Relaxed structures from a DFT study of S at the coincidence interface of Cu(111) with Ru(0001)

They can include metastable forms and reference structures, such as a clean host or a free molecule. Learned potentials proposed many of the starting structures, and made any amorphous part.

A periodic cell (Cu90Ru48S), relaxed in r2SCAN with the first 25 atoms held:
139
Lattice="8.8487 2.1895 0 -6.3205 6.5684 0 0 0 23.3596" pbc="T T T"
Ru 1.865 1.82 19.224
Ru -0.64 2.51 19.224
Ru 6.286 2.876 19.211
Ru 3.736 3.631 19.201
Ru 1.248 4.398 19.211
Ru -1.245 5.075 19.206
Ru 5.706 5.415 19.201
Ru -3.764 5.81 19.211
Ru 3.176 6.228 19.201
Ru -6.305 6.564 19.224
Ru 0.625 6.946 19.206
Ru -1.931 7.631 19.206
Cu 0.414 1.442 21.442
Cu 3.009 1.428 21.478
Cu 5.542 1.465 21.459
Cu 1.751 3.516 21.503
Cu -0.872 3.696 21.478
Cu 6.797 3.752 21.503
Cu 0.398 5.747 21.459
Cu -4.779 5.815 21.503
Cu -2.171 5.871 21.459
Cu 1.633 7.959 21.478
Cu 4.341 3.645 21.597
Cu -3.459 3.742 21.597
Cu 2.886 5.696 21.597
Cu 1.683 0.744 0.176
Cu -2.118 2.93 0.221
Cu 0.396 2.903 0.176
Cu 2.964 2.909 0.222
Cu 5.524 2.903 0.234
Cu 8.018 2.898 0.179
Cu -0.876 5.11 0.19
Cu 1.645 5.062 0.234
Cu -3.393 5.151 0.232
Cu -2.091 7.31 0.19
Cu 0.422 7.264 0.192
Cu 2.931 7.274 0.221
Cu 4.209 5.102 0.28
Cu -0.847 2.18 2.26
Cu 1.677 2.196 2.26
Cu 4.221 2.194 2.273
Cu 6.758 2.178 2.27
Cu -2.118 4.383 2.276
Cu 0.396 4.369 2.266
Cu 2.94 4.375 2.292
Cu 5.484 4.375 2.297
Cu -5.889 6.568 2.261
Cu -3.368 6.592 2.267
Cu -0.844 6.569 2.26
Cu 1.683 6.557 2.274
Cu 4.215 6.577 2.294
Cu 0.423 1.466 4.325
Cu 2.952 1.477 4.332
Cu 5.484 1.466 4.326
Cu -0.849 3.65 4.336
Cu 1.675 3.659 4.33
Cu 4.214 3.656 4.342
Cu 6.75 3.651 4.342
Cu -2.104 5.848 4.327
Cu 0.419 5.842 4.327
Cu 2.955 5.847 4.339
Cu -4.621 5.855 4.337
Cu 1.697 8.032 4.328
Cu -3.367 3.657 4.351
Cu 1.692 0.757 6.394
Cu -2.102 2.922 6.414
Cu 0.421 2.927 6.394
Cu 5.478 2.933 6.392
Cu 8.021 2.927 6.402
Cu 2.936 2.95 6.392
Cu -3.351 5.121 6.406
Cu -0.836 5.117 6.395
Cu 1.696 5.134 6.385
Cu 4.218 5.121 6.407
Cu -2.104 7.317 6.384
Cu 0.436 7.316 6.378
Cu 2.979 7.321 6.389
Cu 4.169 2.23 8.427
Cu 6.738 2.219 8.446
Cu 0.472 4.393 8.427
Cu -3.379 6.583 8.441
Cu -0.827 6.608 8.401
Cu 1.734 6.626 8.425
Cu -0.836 2.191 8.482
Cu 1.676 2.215 8.481
Cu -2.091 4.374 8.466
Cu 2.956 4.425 8.474
Cu 5.471 4.387 8.477
Cu -5.874 6.594 8.481
Cu 4.244 6.58 8.472
Cu 5.359 1.523 10.433
Cu 2.86 1.392 10.512
Cu -0.676 3.608 10.543
Cu -4.656 5.799 10.546
Cu 0.594 5.978 10.457
Cu 1.62 8.165 10.535
Cu 0.428 1.461 10.586
Cu -3.322 3.611 10.568
Cu 4.159 3.64 10.568
Cu 1.752 3.704 10.554
Cu 6.693 3.688 10.556
S -1.659 5.66 10.593
Cu 3.012 5.909 10.575
Ru 1.473 0.365 12.81
Ru 3.397 2.19 12.821
Ru 0.826 2.875 12.818
Ru 7.823 3.24 12.809
Ru 5.293 4.003 12.834
Ru 2.74 4.684 12.828
Ru -2.332 6.189 12.756
Ru 4.6 6.55 12.832
Ru 2.11 7.232 12.823
Ru -1.716 3.607 12.858
Ru 0.196 5.407 12.863
Ru -0.372 8.01 12.85
Ru 1.899 1.802 14.94
Ru -0.64 2.526 14.94
Ru 6.319 2.893 14.935
Ru 1.263 4.349 14.935
Ru -1.286 5.087 14.935
Ru -3.801 5.815 14.936
Ru 0.634 6.902 14.931
Ru -1.901 7.643 14.914
Ru 2.531 8.729 14.94
Ru 3.789 3.631 14.957
Ru 5.674 5.451 14.964
Ru 3.162 6.172 14.964
Ru 3.366 2.165 17.098
Ru 0.836 2.901 17.097
Ru 7.787 3.256 17.097
Ru -1.687 3.626 17.1
Ru 5.258 3.982 17.117
Ru 2.728 4.728 17.116
Ru 0.2 5.456 17.078
Ru -2.318 6.186 17.074
Ru 4.64 6.55 17.122
Ru -4.843 6.912 17.099
Ru 2.101 7.28 17.099
Ru -0.431 7.998 17.081

A periodic cell (Cu90Ru48S), relaxed in r2SCAN with the first 25 atoms held:
139
Lattice="8.8487 2.1895 0 -6.3205 6.5684 0 0 0 23.3596" pbc="T T T"
Ru 1.865 1.82 19.224
Ru -0.64 2.51 19.224
Ru 6.286 2.876 19.211
Ru 3.736 3.631 19.201
Ru 1.248 4.398 19.211
Ru -1.245 5.075 19.206
Ru 5.706 5.415 19.201
Ru -3.764 5.81 19.211
Ru 3.176 6.228 19.201
Ru -6.305 6.564 19.224
Ru 0.625 6.946 19.206
Ru -1.931 7.631 19.206
Cu 0.414 1.442 21.442
Cu 3.009 1.428 21.478
Cu 5.542 1.465 21.459
Cu 1.751 3.516 21.503
Cu -0.872 3.696 21.478
Cu 6.797 3.752 21.503
Cu 0.398 5.747 21.459
Cu -4.779 5.815 21.503
Cu -2.171 5.871 21.459
Cu 1.633 7.959 21.478
Cu 4.341 3.645 21.597
Cu -3.459 3.742 21.597
Cu 2.886 5.696 21.597
Cu 1.69 0.73 0.173
Cu -2.112 2.917 0.221
Cu 0.401 2.891 0.175
Cu 2.97 2.895 0.221
Cu 5.532 2.889 0.23
Cu 8.025 2.883 0.174
Cu 1.652 5.048 0.232
Cu -3.386 5.138 0.233
Cu -0.869 5.097 0.189
Cu 0.43 7.249 0.189
Cu -2.085 7.296 0.188
Cu 2.938 7.26 0.218
Cu 4.216 5.087 0.277
Cu -0.835 2.15 2.257
Cu 6.772 2.148 2.265
Cu 1.687 2.167 2.255
Cu 4.235 2.169 2.269
Cu 0.411 4.344 2.263
Cu 2.955 4.349 2.288
Cu 5.497 4.346 2.293
Cu -2.104 4.357 2.269
Cu -5.876 6.543 2.256
Cu -0.831 6.544 2.254
Cu 1.7 6.531 2.269
Cu -3.356 6.566 2.265
Cu 4.227 6.551 2.289
Cu 0.442 1.423 4.332
Cu 2.969 1.442 4.322
Cu 5.503 1.428 4.323
Cu -3.348 3.617 4.338
Cu -0.829 3.606 4.319
Cu 1.698 3.616 4.32
Cu 4.235 3.618 4.343
Cu 6.769 3.603 4.337
Cu -4.604 5.817 4.332
Cu -2.085 5.811 4.317
Cu 0.441 5.807 4.317
Cu 2.976 5.809 4.336
Cu 1.719 7.993 4.324
Cu 1.732 0.706 6.396
Cu -2.079 2.863 6.386
Cu 0.447 2.881 6.384
Cu 2.965 2.897 6.396
Cu 5.505 2.876 6.396
Cu 8.049 2.87 6.414
Cu -3.325 5.07 6.393
Cu -0.813 5.06 6.361
Cu 1.718 5.069 6.361
Cu 4.247 5.073 6.403
Cu -2.081 7.266 6.371
Cu 0.461 7.266 6.373
Cu 3.009 7.275 6.384
Cu 4.199 2.16 8.427
Cu -2.049 4.287 8.431
Cu 0.478 4.352 8.424
Cu -0.801 6.518 8.382
Cu 1.78 6.54 8.374
Cu -0.792 2.141 8.456
Cu 6.779 2.138 8.456
Cu 1.699 2.16 8.482
Cu 5.497 4.32 8.46
Cu 2.981 4.364 8.471
Cu -5.815 6.526 8.473
Cu -3.312 6.508 8.459
Cu 4.28 6.526 8.47
Cu 5.249 1.354 10.447
Cu 0.577 5.883 10.383
Cu 2.865 1.316 10.531
Cu -0.65 3.627 10.529
Cu 6.722 3.769 10.517
Cu -1.961 5.664 10.452
Cu 0.439 1.396 10.572
Cu -3.3 3.599 10.567
Cu 4.181 3.582 10.559
Cu 1.771 3.657 10.552
Cu -4.534 5.738 10.552
Cu 3.055 5.846 10.556
S 1.117 8.252 10.996
Ru 1.494 0.371 12.807
Ru 3.391 2.196 12.826
Ru 0.818 2.884 12.811
Ru 7.803 3.265 12.838
Ru -1.723 3.639 12.82
Ru 5.274 4.021 12.832
Ru 2.732 4.691 12.826
Ru 0.17 5.394 12.812
Ru -2.352 6.227 12.836
Ru 4.607 6.562 12.829
Ru 2.123 7.247 12.789
Ru -0.408 8.006 12.883
Ru 1.887 1.811 14.942
Ru -0.642 2.544 14.95
Ru 1.259 4.364 14.927
Ru -1.281 5.092 14.915
Ru -3.807 5.82 14.94
Ru 0.636 6.9 14.927
Ru -1.915 7.65 14.948
Ru 2.532 8.73 14.943
Ru 6.31 2.91 14.954
Ru 3.784 3.639 14.957
Ru 5.676 5.454 14.96
Ru 3.163 6.174 14.967
Ru 3.36 2.171 17.102
Ru 0.833 2.907 17.098
Ru 7.788 3.262 17.1
Ru -1.69 3.631 17.1
Ru 5.254 3.988 17.12
Ru 2.724 4.731 17.12
Ru 0.198 5.459 17.077
Ru -2.317 6.183 17.081
Ru 4.638 6.551 17.122
Ru -4.847 6.916 17.103
Ru 2.101 7.279 17.098
Ru -0.432 8 17.082

A periodic cell (Cu90Ru48S), relaxed in r2SCAN with the first 25 atoms held:
139
Lattice="8.8487 2.1895 0 -6.3205 6.5684 0 0 0 23.3596" pbc="T T T"
Ru 1.865 1.82 19.224
Ru -0.64 2.51 19.224
Ru 6.286 2.876 19.211
Ru 3.736 3.631 19.201
Ru 1.248 4.398 19.211
Ru -1.245 5.075 19.206
Ru 5.706 5.415 19.201
Ru -3.764 5.81 19.211
Ru 3.176 6.228 19.201
Ru -6.305 6.564 19.224
Ru 0.625 6.946 19.206
Ru -1.931 7.631 19.206
Cu 0.414 1.442 21.442
Cu 3.009 1.428 21.478
Cu 5.542 1.465 21.459
Cu 1.751 3.516 21.503
Cu -0.872 3.696 21.478
Cu 6.797 3.752 21.503
Cu 0.398 5.747 21.459
Cu -4.779 5.815 21.503
Cu -2.171 5.871 21.459
Cu 1.633 7.959 21.478
Cu 4.341 3.645 21.597
Cu -3.459 3.742 21.597
Cu 2.886 5.696 21.597
Cu 1.65 0.729 0.175
Cu -2.154 2.914 0.219
Cu 0.362 2.888 0.17
Cu 2.933 2.893 0.221
Cu 5.491 2.885 0.234
Cu 7.985 2.881 0.173
Cu 1.614 5.045 0.227
Cu -3.428 5.136 0.231
Cu -0.91 5.095 0.185
Cu 0.39 7.246 0.189
Cu -2.125 7.295 0.191
Cu 2.899 7.26 0.217
Cu 4.176 5.086 0.277
Cu -0.912 2.147 2.25
Cu 6.696 2.144 2.263
Cu 1.612 2.167 2.252
Cu 4.157 2.165 2.273
Cu 0.334 4.338 2.256
Cu 2.878 4.346 2.289
Cu 5.418 4.341 2.291
Cu -2.182 4.354 2.266
Cu -5.954 6.54 2.257
Cu -0.909 6.538 2.252
Cu 1.625 6.526 2.266
Cu 4.15 6.549 2.29
Cu -3.435 6.562 2.264
Cu 0.327 1.422 4.32
Cu 2.851 1.436 4.323
Cu 5.39 1.419 4.318
Cu -3.46 3.611 4.335
Cu -0.941 3.601 4.315
Cu 1.584 3.613 4.324
Cu 4.119 3.614 4.344
Cu 6.655 3.599 4.33
Cu -4.721 5.813 4.333
Cu -2.2 5.807 4.314
Cu 0.333 5.799 4.307
Cu 2.864 5.804 4.341
Cu 1.603 7.986 4.321
Cu -0.948 5.063 6.341
Cu 1.562 0.702 6.396
Cu -2.219 2.851 6.38
Cu 0.3 2.871 6.387
Cu 2.817 2.889 6.399
Cu 5.354 2.863 6.382
Cu 7.893 2.861 6.395
Cu -3.482 5.068 6.381
Cu 1.577 5.071 6.381
Cu 4.104 5.07 6.404
Cu -2.236 7.267 6.369
Cu 0.311 7.25 6.371
Cu 2.845 7.267 6.385
Cu 6.571 2.117 8.442
Cu 4.034 2.153 8.448
Cu -2.218 4.297 8.363
Cu 0.301 4.34 8.415
Cu 5.328 4.311 8.439
Cu -3.531 6.511 8.436
Cu -1.008 6.512 8.382
Cu 1.569 6.545 8.431
Cu -0.978 2.108 8.463
Cu 1.533 2.156 8.485
Cu 2.825 4.364 8.474
Cu -6.037 6.521 8.481
Cu 4.088 6.522 8.455
Cu -2.296 5.66 10.388
Cu 0.236 5.885 10.412
Cu 2.715 1.291 10.547
Cu 5.145 1.336 10.483
Cu 6.533 3.486 10.507
Cu -0.807 3.62 10.486
Cu 1.6 3.67 10.541
Cu -4.87 5.748 10.539
Cu 1.436 8.033 10.54
Cu 0.27 1.418 10.581
Cu 3.991 3.553 10.566
Cu 2.734 5.865 10.555
S -3.124 3.365 11.044
Ru 1.492 0.371 12.811
Ru 3.409 2.179 12.826
Ru 0.83 2.87 12.825
Ru 7.831 3.238 12.819
Ru 5.285 3.983 12.825
Ru 2.732 4.682 12.824
Ru 0.224 5.422 12.849
Ru -2.293 6.24 12.83
Ru 4.61 6.577 12.77
Ru 2.138 7.257 12.831
Ru -0.351 8.01 12.83
Ru -1.663 3.647 12.876
Ru 1.908 1.809 14.946
Ru 6.33 2.904 14.947
Ru -1.261 5.099 14.932
Ru -3.781 5.819 14.923
Ru 3.177 6.174 14.949
Ru 0.649 6.911 14.925
Ru -1.882 7.653 14.934
Ru 2.542 8.738 14.945
Ru -0.626 2.525 14.958
Ru 3.8 3.641 14.956
Ru 1.279 4.355 14.95
Ru 5.686 5.453 14.982
Ru 3.372 2.169 17.097
Ru 0.841 2.905 17.099
Ru 7.795 3.257 17.109
Ru -1.679 3.631 17.105
Ru 5.262 3.984 17.122
Ru 2.735 4.734 17.126
Ru 0.209 5.461 17.076
Ru -2.309 6.188 17.089
Ru 4.643 6.556 17.116
Ru -4.835 6.913 17.095
Ru 2.11 7.28 17.093
Ru -0.421 8.003 17.075

A periodic cell (Cu90Ru48S), relaxed in r2SCAN with the first 25 atoms held:
139
Lattice="8.8487 2.1895 0 -6.3205 6.5684 0 0 0 23.3596" pbc="T T T"
Ru 1.865 1.82 19.224
Ru -0.64 2.51 19.224
Ru 6.286 2.876 19.211
Ru 3.736 3.631 19.201
Ru 1.248 4.398 19.211
Ru -1.245 5.075 19.206
Ru 5.706 5.415 19.201
Ru -3.764 5.81 19.211
Ru 3.176 6.228 19.201
Ru -6.305 6.564 19.224
Ru 0.625 6.946 19.206
Ru -1.931 7.631 19.206
Cu 0.414 1.442 21.442
Cu 3.009 1.428 21.478
Cu 5.542 1.465 21.459
Cu 1.751 3.516 21.503
Cu -0.872 3.696 21.478
Cu 6.797 3.752 21.503
Cu 0.398 5.747 21.459
Cu -4.779 5.815 21.503
Cu -2.171 5.871 21.459
Cu 1.633 7.959 21.478
Cu 4.341 3.645 21.597
Cu -3.459 3.742 21.597
Cu 2.886 5.696 21.597
Cu 1.701 0.766 0.171
Cu 0.413 2.926 0.176
Cu 2.981 2.932 0.22
Cu 5.544 2.924 0.232
Cu 8.038 2.919 0.173
Cu -2.099 2.952 0.217
Cu -0.858 5.131 0.187
Cu 1.663 5.084 0.238
Cu -3.376 5.171 0.228
Cu -2.073 7.332 0.186
Cu 0.441 7.283 0.19
Cu 2.949 7.295 0.221
Cu 4.226 5.122 0.277
Cu -0.811 2.219 2.258
Cu 1.711 2.238 2.256
Cu 4.256 2.236 2.267
Cu 6.799 2.215 2.26
Cu -2.083 4.423 2.266
Cu 0.432 4.41 2.268
Cu 2.975 4.417 2.295
Cu 5.519 4.415 2.286
Cu -5.852 6.614 2.254
Cu -3.333 6.633 2.259
Cu -0.809 6.608 2.252
Cu 1.722 6.599 2.274
Cu 4.248 6.616 2.29
Cu 0.479 1.531 4.33
Cu 3 1.538 4.321
Cu 5.541 1.526 4.308
Cu -3.316 3.711 4.338
Cu -0.8 3.709 4.326
Cu 1.726 3.72 4.335
Cu 4.268 3.714 4.336
Cu 6.8 3.705 4.326
Cu -4.571 5.916 4.326
Cu -2.054 5.906 4.312
Cu 0.474 5.903 4.318
Cu 3.005 5.908 4.347
Cu 1.759 8.097 4.322
Cu -2.024 7.398 6.346
Cu -0.759 0.828 6.388
Cu 1.764 0.834 6.395
Cu -2.034 2.988 6.394
Cu 0.48 3.024 6.402
Cu 3.004 3.03 6.388
Cu 5.55 3.002 6.386
Cu -3.285 5.191 6.379
Cu -0.767 5.198 6.368
Cu 1.754 5.214 6.402
Cu 4.285 5.19 6.395
Cu 0.52 7.399 6.36
Cu 3.049 7.404 6.395
Cu 4.253 2.31 8.411
Cu 6.841 2.32 8.435
Cu -1.986 4.453 8.426
Cu -3.252 6.665 8.383
Cu -0.709 6.708 8.369
Cu 4.329 6.672 8.438
Cu -0.754 2.295 8.49
Cu 1.743 2.323 8.46
Cu 0.519 4.527 8.468
Cu 3.026 4.528 8.48
Cu 5.544 4.465 8.462
Cu -5.788 6.698 8.475
Cu 1.832 6.736 8.452
Cu 2.956 1.492 10.438
Cu 5.476 1.657 10.415
Cu -1.736 5.947 10.405
Cu -3.198 3.664 10.518
Cu 0.667 6.102 10.494
Cu 1.721 8.276 10.545
Cu 0.463 1.599 10.572
Cu 4.204 3.748 10.553
Cu -0.625 3.803 10.555
Cu 1.798 3.777 10.557
Cu 6.779 3.796 10.554
Cu 3.097 6.046 10.576
S -3.918 5.787 11.041
Ru 1.425 0.366 12.764
Ru 3.391 2.199 12.823
Ru 0.822 2.885 12.814
Ru 7.803 3.228 12.818
Ru -1.704 3.585 12.836
Ru 5.294 3.979 12.831
Ru 2.733 4.693 12.823
Ru 0.165 5.39 12.834
Ru 4.602 6.506 12.842
Ru 2.064 7.214 12.83
Ru -0.404 7.968 12.842
Ru -2.333 6.184 12.85
Ru 1.889 1.793 14.925
Ru -0.645 2.518 14.946
Ru 6.311 2.883 14.933
Ru 1.257 4.344 14.943
Ru -1.286 5.067 14.936
Ru 0.626 6.892 14.942
Ru -1.913 7.639 14.916
Ru 2.522 8.716 14.944
Ru 3.782 3.624 14.952
Ru 5.673 5.435 14.963
Ru -3.813 5.805 14.973
Ru 3.148 6.171 14.964
Ru 3.36 2.162 17.108
Ru 0.834 2.895 17.094
Ru 7.784 3.25 17.096
Ru -1.689 3.619 17.106
Ru 5.254 3.978 17.111
Ru 2.726 4.725 17.112
Ru 0.196 5.451 17.074
Ru -2.318 6.181 17.083
Ru 4.635 6.54 17.124
Ru -4.851 6.913 17.104
Ru 2.096 7.276 17.114
Ru -0.436 7.994 17.075

A periodic cell (Cu90Ru48S), relaxed in r2SCAN with the first 25 atoms held:
139
Lattice="8.8487 2.1895 0 -6.3205 6.5684 0 0 0 23.3596" pbc="T T T"
Ru 1.865 1.82 19.224
Ru -0.64 2.51 19.224
Ru 6.286 2.876 19.211
Ru 3.736 3.631 19.201
Ru 1.248 4.398 19.211
Ru -1.245 5.075 19.206
Ru 5.706 5.415 19.201
Ru -3.764 5.81 19.211
Ru 3.176 6.228 19.201
Ru -6.305 6.564 19.224
Ru 0.625 6.946 19.206
Ru -1.931 7.631 19.206
Cu 0.414 1.442 21.442
Cu 3.009 1.428 21.478
Cu 5.542 1.465 21.459
Cu 1.751 3.516 21.503
Cu -0.872 3.696 21.478
Cu 6.797 3.752 21.503
Cu 0.398 5.747 21.459
Cu -4.779 5.815 21.503
Cu -2.171 5.871 21.459
Cu 1.633 7.959 21.478
Cu 4.341 3.645 21.597
Cu -3.459 3.742 21.597
Cu 2.886 5.696 21.597
Cu 1.686 0.738 0.172
Cu -2.117 2.924 0.217
Cu 0.397 2.896 0.173
Cu 2.966 2.902 0.218
Cu 5.527 2.894 0.229
Cu 8.021 2.891 0.173
Cu -3.391 5.144 0.229
Cu -0.874 5.103 0.189
Cu 1.647 5.055 0.231
Cu -2.088 7.303 0.188
Cu 0.425 7.255 0.188
Cu 2.934 7.268 0.218
Cu 4.211 5.094 0.277
Cu -0.843 2.164 2.254
Cu 1.681 2.184 2.254
Cu 4.225 2.181 2.268
Cu 6.766 2.163 2.26
Cu -2.113 4.369 2.269
Cu 0.401 4.354 2.261
Cu 2.942 4.361 2.286
Cu 5.489 4.359 2.285
Cu 1.69 6.545 2.269
Cu -5.883 6.558 2.254
Cu -3.365 6.579 2.26
Cu -0.838 6.555 2.252
Cu 4.219 6.565 2.285
Cu 0.432 1.447 4.323
Cu 5.493 1.446 4.31
Cu 2.955 1.459 4.32
Cu -3.364 3.634 4.332
Cu -0.842 3.626 4.324
Cu 1.681 3.639 4.33
Cu 4.222 3.64 4.33
Cu 6.757 3.624 4.33
Cu -4.616 5.837 4.33
Cu -2.099 5.83 4.312
Cu 0.428 5.822 4.312
Cu 2.962 5.826 4.33
Cu 1.709 8.014 4.321
Cu 1.71 0.731 6.393
Cu -2.103 2.891 6.379
Cu 0.427 2.909 6.395
Cu 2.957 2.929 6.375
Cu 5.484 2.903 6.381
Cu 8.032 2.901 6.393
Cu -3.342 5.09 6.383
Cu -0.831 5.092 6.361
Cu 1.701 5.112 6.383
Cu 4.229 5.098 6.405
Cu -2.091 7.294 6.359
Cu 0.448 7.287 6.358
Cu 2.99 7.286 6.377
Cu -0.837 2.164 8.442
Cu 1.701 2.208 8.439
Cu 4.181 2.189 8.423
Cu 6.742 2.183 8.423
Cu -2.063 4.32 8.431
Cu 0.455 4.394 8.432
Cu -3.332 6.537 8.425
Cu -5.846 6.555 8.439
Cu -0.815 6.561 8.375
Cu 1.745 6.606 8.429
Cu 5.477 4.35 8.47
Cu 2.963 4.4 8.471
Cu 4.266 6.55 8.471
Cu 5.373 1.442 10.423
Cu -1.984 5.734 10.432
Cu 0.507 5.967 10.44
Cu 2.926 1.338 10.489
Cu 6.636 3.625 10.538
Cu -0.696 3.662 10.505
Cu 1.746 3.759 10.539
Cu -4.513 5.734 10.538
Cu 1.642 8.129 10.495
Cu -3.278 3.578 10.573
Cu 4.138 3.615 10.57
Cu 3.003 5.926 10.576
S 0.422 1.432 11
Ru 3.41 2.195 12.817
Ru 0.821 2.899 12.825
Ru 7.796 3.236 12.832
Ru -1.734 3.642 12.818
Ru 5.286 4 12.834
Ru 2.738 4.695 12.831
Ru 0.184 5.412 12.836
Ru -2.346 6.21 12.838
Ru 4.609 6.552 12.832
Ru -4.835 6.92 12.829
Ru 2.105 7.217 12.817
Ru -0.388 8 12.837
Ru 1.898 1.808 14.943
Ru -0.647 2.534 14.945
Ru -1.278 5.082 14.919
Ru 0.632 6.906 14.919
Ru -1.902 7.648 14.916
Ru 2.524 8.724 14.946
Ru 6.305 2.897 14.954
Ru 3.785 3.633 14.957
Ru 1.264 4.363 14.954
Ru 5.677 5.447 14.96
Ru -3.795 5.806 14.959
Ru 3.161 6.178 14.961
Ru 3.364 2.167 17.1
Ru 0.834 2.905 17.099
Ru 7.784 3.257 17.101
Ru -1.689 3.629 17.1
Ru 5.256 3.985 17.121
Ru 2.729 4.731 17.12
Ru 0.198 5.46 17.078
Ru -2.313 6.185 17.081
Ru 4.638 6.546 17.122
Ru -4.844 6.911 17.102
Ru 2.098 7.279 17.101
Ru -0.431 7.997 17.08

A periodic cell (Cu90Ru48S), relaxed in r2SCAN with the first 25 atoms held:
139
Lattice="8.8487 2.1895 0 -6.3205 6.5684 0 0 0 23.3596" pbc="T T T"
Ru 1.865 1.82 19.224
Ru -0.64 2.51 19.224
Ru 6.286 2.876 19.211
Ru 3.736 3.631 19.201
Ru 1.248 4.398 19.211
Ru -1.245 5.075 19.206
Ru 5.706 5.415 19.201
Ru -3.764 5.81 19.211
Ru 3.176 6.228 19.201
Ru -6.305 6.564 19.224
Ru 0.625 6.946 19.206
Ru -1.931 7.631 19.206
Cu 0.414 1.442 21.442
Cu 3.009 1.428 21.478
Cu 5.542 1.465 21.459
Cu 1.751 3.516 21.503
Cu -0.872 3.696 21.478
Cu 6.797 3.752 21.503
Cu 0.398 5.747 21.459
Cu -4.779 5.815 21.503
Cu -2.171 5.871 21.459
Cu 1.633 7.959 21.478
Cu 4.341 3.645 21.597
Cu -3.459 3.742 21.597
Cu 2.886 5.696 21.597
Cu 1.677 0.746 0.175
Cu -2.127 2.93 0.22
Cu 0.388 2.906 0.173
Cu 2.958 2.91 0.219
Cu 5.518 2.902 0.231
Cu 8.012 2.898 0.175
Cu -0.883 5.109 0.187
Cu 1.638 5.063 0.232
Cu -3.402 5.152 0.228
Cu -2.097 7.312 0.187
Cu 0.416 7.263 0.19
Cu 2.924 7.274 0.219
Cu 4.203 5.101 0.277
Cu -0.861 2.181 2.254
Cu 1.66 2.201 2.255
Cu 4.207 2.197 2.27
Cu 6.745 2.177 2.263
Cu -2.134 4.386 2.266
Cu 0.383 4.372 2.264
Cu 2.925 4.377 2.288
Cu 5.468 4.372 2.291
Cu -5.904 6.571 2.253
Cu -3.382 6.593 2.257
Cu -0.859 6.569 2.252
Cu 1.673 6.56 2.273
Cu 4.2 6.577 2.29
Cu 0.402 1.468 4.324
Cu 2.926 1.476 4.311
Cu 5.467 1.467 4.315
Cu 6.733 3.648 4.332
Cu -3.382 3.657 4.332
Cu -0.871 3.651 4.323
Cu 1.654 3.664 4.33
Cu 4.194 3.66 4.34
Cu -4.643 5.861 4.326
Cu -2.126 5.852 4.319
Cu 0.4 5.85 4.312
Cu 2.936 5.853 4.342
Cu 1.68 8.041 4.323
Cu 1.666 0.764 6.396
Cu -2.134 2.916 6.396
Cu 0.378 2.934 6.391
Cu 2.909 2.931 6.359
Cu 5.46 2.925 6.382
Cu 7.993 2.934 6.405
Cu -3.386 5.122 6.386
Cu -0.864 5.125 6.369
Cu 1.654 5.143 6.364
Cu 4.208 5.13 6.379
Cu -2.134 7.323 6.363
Cu 0.416 7.32 6.37
Cu 2.952 7.342 6.387
Cu 4.138 2.209 8.418
Cu -2.114 4.369 8.431
Cu 0.386 4.437 8.445
Cu -3.398 6.582 8.434
Cu -0.868 6.613 8.389
Cu 1.675 6.667 8.447
Cu -0.865 2.208 8.496
Cu 1.619 2.2 8.48
Cu 6.699 2.229 8.457
Cu 5.471 4.386 8.475
Cu -5.91 6.601 8.496
Cu 4.229 6.599 8.477
S 2.904 4.48 8.644
Cu 5.301 1.536 10.446
Cu -2.068 5.8 10.416
Cu 2.849 1.362 10.531
Cu -0.728 3.723 10.534
Cu 0.395 6.056 10.471
Cu 0.395 1.498 10.596
Cu -3.299 3.66 10.582
Cu 1.692 3.729 10.588
Cu 4.129 3.692 10.607
Cu 6.671 3.72 10.566
Cu -4.638 5.798 10.552
Cu 2.912 5.974 10.634
Cu 1.591 8.188 10.551
Ru 1.474 0.364 12.818
Ru 3.403 2.187 12.825
Ru 0.827 2.879 12.816
Ru 7.817 3.242 12.814
Ru -1.714 3.62 12.836
Ru 5.294 3.997 12.832
Ru 0.195 5.396 12.838
Ru -2.335 6.205 12.838
Ru 4.608 6.558 12.832
Ru 2.115 7.24 12.83
Ru -0.374 7.992 12.836
Ru 2.743 4.69 12.856
Ru 1.898 1.803 14.939
Ru -0.639 2.526 14.943
Ru 6.321 2.893 14.94
Ru -1.273 5.08 14.921
Ru -3.796 5.815 14.939
Ru 0.636 6.901 14.924
Ru -1.894 7.645 14.922
Ru 2.531 8.729 14.945
Ru 3.794 3.628 14.964
Ru 1.264 4.349 14.95
Ru 5.68 5.446 14.954
Ru 3.164 6.174 14.966
Ru 3.366 2.164 17.101
Ru 0.836 2.9 17.099
Ru 7.789 3.256 17.099
Ru -1.687 3.626 17.099
Ru 5.261 3.983 17.117
Ru 2.731 4.729 17.119
Ru 0.201 5.457 17.078
Ru -2.313 6.183 17.079
Ru 4.642 6.548 17.118
Ru -4.843 6.912 17.099
Ru 2.101 7.279 17.1
Ru -0.427 7.998 17.079
